Relaxed structures from a DFT study of CCCCO adsorbed on Ru(10-11)

They can include metastable forms and reference structures, such as a clean host or a free molecule. Learned potentials proposed many of the starting structures, and made any amorphous part.

A slab (C4ORu56), relaxed in rev-vdW-DF2 with the first 28 atoms held:
61
Lattice="9.7555 0 0 -4.8777 9.4871 0 0 0 22.5" pbc="T T F"
Ru 3.493 0 6
Ru 8.371 1.355 6
Ru 3.493 2.711 6
Ru -1.385 4.066 6
Ru 3.493 5.421 6
Ru -1.385 6.777 6
Ru 3.493 8.132 6
Ru 0.866 0 6.343
Ru 5.743 1.355 6.343
Ru 0.866 2.711 6.343
Ru 5.744 4.066 6.343
Ru 0.866 5.421 6.343
Ru 5.744 6.777 6.343
Ru 0.866 8.132 6.343
Ru 7.241 0 8.058
Ru 2.363 1.355 8.058
Ru 7.241 2.711 8.058
Ru 2.363 4.066 8.058
Ru -2.515 5.421 8.058
Ru 2.363 6.777 8.058
Ru -2.515 8.132 8.058
Ru 4.614 0 8.401
Ru -0.264 1.355 8.401
Ru 4.614 2.711 8.401
Ru -0.264 4.066 8.401
Ru 4.614 5.421 8.401
Ru -0.264 6.777 8.401
Ru 4.614 8.132 8.401
Ru 6.093 4.073 10.131
Ru 1.252 5.441 10.149
Ru 6.094 6.775 10.13
Ru 1.23 8.137 10.139
Ru 1.209 0.006 10.158
Ru 6.086 1.366 10.152
Ru 1.239 2.704 10.171
Ru 3.48 6.809 10.448
Ru 8.341 0.014 10.493
Ru 3.479 1.324 10.454
Ru -1.399 2.722 10.482
Ru 3.461 4.054 10.482
Ru -1.402 5.429 10.46
Ru -1.417 8.117 10.5
Ru 4.995 0.014 12.139
Ru 0.115 1.344 12.146
Ru 4.997 2.716 12.142
Ru 0.134 4.089 12.136
Ru 4.991 5.434 12.128
Ru 4.986 8.128 12.144
Ru 0.141 6.793 12.21
Ru 7.207 1.359 12.426
Ru 2.349 8.16 12.43
Ru -2.55 9.477 12.427
Ru 2.37 2.674 12.544
Ru 7.212 4.032 12.478
Ru 2.431 5.426 12.491
Ru -2.552 6.809 12.491
C -1.3 5.451 13.395
C -0.02 5.406 13.879
C 1.177 4.697 13.955
C 1.784 3.463 14.4
O 2.089 2.948 15.447

A slab (C4ORu56), relaxed in rev-vdW-DF2 with the first 28 atoms held:
61
Lattice="9.7555 0 0 -4.8777 9.4871 0 0 0 22.5" pbc="T T F"
Ru 3.493 0 6
Ru 8.371 1.355 6
Ru 3.493 2.711 6
Ru -1.385 4.066 6
Ru 3.493 5.421 6
Ru -1.385 6.777 6
Ru 3.493 8.132 6
Ru 0.866 0 6.343
Ru 5.743 1.355 6.343
Ru 0.866 2.711 6.343
Ru 5.744 4.066 6.343
Ru 0.866 5.421 6.343
Ru 5.744 6.777 6.343
Ru 0.866 8.132 6.343
Ru 7.241 0 8.058
Ru 2.363 1.355 8.058
Ru 7.241 2.711 8.058
Ru 2.363 4.066 8.058
Ru -2.515 5.421 8.058
Ru 2.363 6.777 8.058
Ru -2.515 8.132 8.058
Ru 4.614 0 8.401
Ru -0.264 1.355 8.401
Ru 4.614 2.711 8.401
Ru -0.264 4.066 8.401
Ru 4.614 5.421 8.401
Ru -0.264 6.777 8.401
Ru 4.614 8.132 8.401
Ru 6.104 1.363 10.147
Ru 1.235 5.428 10.142
Ru 6.106 6.787 10.15
Ru 1.232 0.004 10.166
Ru 1.21 2.714 10.152
Ru 6.09 4.076 10.156
Ru 1.24 8.136 10.151
Ru 8.348 0.013 10.479
Ru 3.477 1.37 10.466
Ru 8.347 2.721 10.488
Ru 3.467 4.068 10.494
Ru -1.405 5.438 10.489
Ru 3.474 6.775 10.477
Ru -1.401 8.133 10.481
Ru 5.002 2.714 12.138
Ru 0.127 4.084 12.136
Ru 5.023 5.431 12.146
Ru 4.976 8.129 12.143
Ru 5.015 0.015 12.16
Ru 0.109 1.37 12.151
Ru 0.143 6.773 12.171
Ru 7.246 1.416 12.429
Ru 2.326 2.72 12.421
Ru 7.215 4.063 12.428
Ru 2.378 5.381 12.428
Ru 2.344 0.052 12.531
Ru -2.537 6.719 12.518
Ru 2.434 8.139 12.52
C 0.847 8.161 13.723
C -0.478 8.103 13.841
C -1.867 8.062 13.941
C -2.85 8.968 14.494
O -3.433 9.255 15.492

A slab (C4ORu56), relaxed in rev-vdW-DF2 with the first 28 atoms held:
61
Lattice="9.7555 0 0 -4.8777 9.4871 0 0 0 22.5" pbc="T T F"
Ru 3.493 0 6
Ru 8.371 1.355 6
Ru 3.493 2.711 6
Ru -1.385 4.066 6
Ru 3.493 5.421 6
Ru -1.385 6.777 6
Ru 3.493 8.132 6
Ru 0.866 0 6.343
Ru 5.743 1.355 6.343
Ru 0.866 2.711 6.343
Ru 5.744 4.066 6.343
Ru 0.866 5.421 6.343
Ru 5.744 6.777 6.343
Ru 0.866 8.132 6.343
Ru 7.241 0 8.058
Ru 2.363 1.355 8.058
Ru 7.241 2.711 8.058
Ru 2.363 4.066 8.058
Ru -2.515 5.421 8.058
Ru 2.363 6.777 8.058
Ru -2.515 8.132 8.058
Ru 4.614 0 8.401
Ru -0.264 1.355 8.401
Ru 4.614 2.711 8.401
Ru -0.264 4.066 8.401
Ru 4.614 5.421 8.401
Ru -0.264 6.777 8.401
Ru 4.614 8.132 8.401
Ru 1.232 0.004 10.141
Ru 1.203 2.718 10.149
Ru 6.112 4.052 10.138
Ru 1.219 5.43 10.129
Ru 6.134 6.809 10.149
Ru 1.206 8.132 10.132
Ru 6.08 1.365 10.167
Ru 3.486 1.393 10.52
Ru 8.347 2.675 10.454
Ru 3.479 4.059 10.491
Ru -1.411 5.423 10.462
Ru 3.469 6.792 10.452
Ru -1.401 8.17 10.461
Ru 3.457 9.474 10.5
Ru 0.123 1.359 12.137
Ru 0.119 4.068 12.136
Ru 5.018 5.456 12.08
Ru 0.087 6.782 12.134
Ru 4.986 2.7 12.25
Ru 5.021 8.151 12.234
Ru 0.1 9.478 12.155
Ru 2.347 0.011 12.443
Ru 7.229 1.318 12.427
Ru 2.303 2.71 12.426
Ru 7.286 4.038 12.445
Ru 2.334 5.388 12.472
Ru -2.474 6.747 12.541
Ru 2.314 8.162 12.489
C 3.526 6.81 13.406
C 4.833 6.76 13.834
C 5.916 4.412 13.923
C 5.949 5.882 13.95
O 5.173 3.519 14.418

A slab (C4ORu56), relaxed in rev-vdW-DF2 with the first 28 atoms held:
61
Lattice="9.7555 0 0 -4.8777 9.4871 0 0 0 22.5" pbc="T T F"
Ru 3.493 0 6
Ru 8.371 1.355 6
Ru 3.493 2.711 6
Ru -1.385 4.066 6
Ru 3.493 5.421 6
Ru -1.385 6.777 6
Ru 3.493 8.132 6
Ru 0.866 0 6.343
Ru 5.743 1.355 6.343
Ru 0.866 2.711 6.343
Ru 5.744 4.066 6.343
Ru 0.866 5.421 6.343
Ru 5.744 6.777 6.343
Ru 0.866 8.132 6.343
Ru 7.241 0 8.058
Ru 2.363 1.355 8.058
Ru 7.241 2.711 8.058
Ru 2.363 4.066 8.058
Ru -2.515 5.421 8.058
Ru 2.363 6.777 8.058
Ru -2.515 8.132 8.058
Ru 4.614 0 8.401
Ru -0.264 1.355 8.401
Ru 4.614 2.711 8.401
Ru -0.264 4.066 8.401
Ru 4.614 5.421 8.401
Ru -0.264 6.777 8.401
Ru 4.614 8.132 8.401
Ru 1.235 0.012 10.13
Ru 6.099 4.067 10.148
Ru 1.215 5.431 10.134
Ru 1.22 8.128 10.131
Ru 6.079 1.355 10.152
Ru 1.207 2.721 10.152
Ru 6.124 6.789 10.159
Ru 3.466 1.372 10.49
Ru 8.338 2.709 10.486
Ru 3.476 4.085 10.494
Ru -1.414 5.415 10.478
Ru 3.48 6.778 10.475
Ru -1.406 8.155 10.465
Ru 3.465 9.48 10.488
Ru 4.987 0.002 12.144
Ru 0.127 1.361 12.138
Ru 4.996 2.697 12.139
Ru 0.124 4.073 12.142
Ru 0.104 6.785 12.132
Ru 5.021 5.411 12.2
Ru 5.024 8.176 12.192
Ru 2.357 0.036 12.433
Ru 7.206 1.338 12.421
Ru 2.326 2.715 12.425
Ru 7.258 4.002 12.435
Ru 2.33 5.384 12.494
Ru -2.451 6.769 12.504
Ru 2.319 8.167 12.485
C 3.507 6.784 13.409
C 4.822 6.926 13.804
C 5.989 6.133 14.043
C 6.358 5.266 14.998
O 6.755 4.635 15.895
